Crystal record: KScBr4 (Cmmm)

The formula and the starting structure were drawn at random, so another structure may well be more stable.

How was it computed?
The geometry is from PBE (Quantum ESPRESSO, 40 Ry cutoff) under symmetry constraints. Single-point runs followed with the hybrid HSE06 (VASP). Values from the machine-learned potential MACE-MPA-0 follow a separate relaxation.

Computing times, on virtual CPUs of a shared server
Method | k-points | One run
PBE (Quantum ESPRESSO) | 3×3×6 | 1.8 min on 1 CPU
HSE06 (VASP) | 2×2×3 | not given
MACE-MPA-0 | n/a | under 1 s on 1 CPU
One run is the wall time to compute the 6-atom cell from scratch, at fixed geometry with those k-points, plus any analysis of its bands, orbitals and charges, which differs between methods.

The formation energy's elemental references include the Br2 molecule.

Where are the atoms?
The crystal is orthorhombic (Cmmm). Its primitive cell in POSCAR format:
KScBr4
1.0
5.0604 -5.3163 0
5.0604 5.3163 0
0 0 4.1268
K Sc Br
1 1 4
Direct
0 0 0.5
0.5 0.5 0
0.2437 0.2437 0
0.67 0.33 0.5
0.33 0.67 0.5
0.7563 0.7563 0

Sc has 6 Br at 2.59 to 2.74 Å.

What is known of its stability?
At 0 K, local-orbital PBEsol in the program SIESTA finds it unstable, with imaginary vibration at the zone centre (down to 25i cm⁻¹).

What does the calculation predict?
Property | PBE | HSE06 | MACE-MPA-0
Band gap (eV) | 2.42 | 3.78 | n/a
Formation energy (eV/atom) | −1.804 | n/a | −1.857
Volume per atom (Å³) | 37.01 | n/a | 38.29
Highest TO phonon at Γ (cm⁻¹) | n/a | n/a | 259

In PBE the gap is direct; the valence edge is mainly Br p; the conduction edge is mainly Sc d. Local-orbital PBEsol in the program SIESTA disagrees on the volume per atom, giving 34.04 Å³.